CaLaPt4P4 (P4/mmm)

CaLaPt4P4 was built from CaLaCo4P4 (P4/mmm; itself a constructed crystal) by replacing Co by Pt.

How was it computed?
PBEsol: plane-wave DFT (VASP), gave the structure
HSE06: hybrid DFT (VASP), at the PBEsol geometry
MACE-MPA-0: machine-learned potential, relaxed for itself

Computing times, on virtual CPUs of a shared Intel Xeon server
Method | k-points | One run
PBEsol (VASP) | 8×8×3 | not given
r2SCAN (GPAW) | 8×8×3 | 4.4 min on 8 CPUs
MS0 (VASP) | 8×8×3 | not given
HSE06 (VASP) | 8×8×4 | not given
MACE-MPA-0 | n/a | under 1 s on 1 CPU
One run is the wall time to compute the 10-atom cell from scratch, at fixed geometry with those k-points, plus any analysis of its bands, orbitals and charges, which differs between methods. HSE06 (VASP) takes its exact exchange from every second k-point along each axis.

A machine-learned potential finds that this structure, once disturbed, distorts and gains at least 71 meV per atom. The formation energy's elemental references include orthorhombic P. HSE06 tends to make a metal's bands too wide and its moments too large, so a GGA is often nearer to measurement. The density of states is a broadened average over interpolated bands, and can be 20% or more from the value at the Fermi level itself. A review of the runs doubts the density of states from PBEsol (VASP), r2SCAN (GPAW) and MS0 (VASP), as the k-mesh, or the interpolation on it, may be too coarse.

Where are the atoms?
data_CaLaPt4P4
_symmetry_space_group_name_H-M 'P4/mmm'
_symmetry_Int_Tables_number 123
_cell_length_a 4.208
_cell_length_b 4.208
_cell_length_c 9.609
_cell_angle_alpha 90
_cell_angle_beta 90
_cell_angle_gamma 90
loop_
_atom_site_label
_atom_site_fract_x
_atom_site_fract_y
_atom_site_fract_z
P1 0 0 0.3815
P2 0.5 0.5 0.1157
Ca1 0 0 0
Pt1 0 0.5 0.2408
La1 0.5 0.5 0.5

What does the calculation predict?
Property | Method and value
Formation energy (eV/atom) | PBEsol gives −0.885, MACE-MPA-0 gives −0.829
Volume per atom (Å³) | PBEsol gives 17.01, MACE-MPA-0 gives 17.50
Density of states at E_F (states/eV per atom) | PBEsol gives 0.34, HSE06 gives 0.26

It has no band gap in PBEsol. It has none in HSE06 either. With 10×10×4 k-points in place of 8×8×3, PBEsol gives a density of states at E_F of 0.39 states/eV per atom.

What is known of its stability?
At 0 K, MACE-MPA-0 finds it unstable, with imaginary vibration at the zone centre (down to 37i cm⁻¹).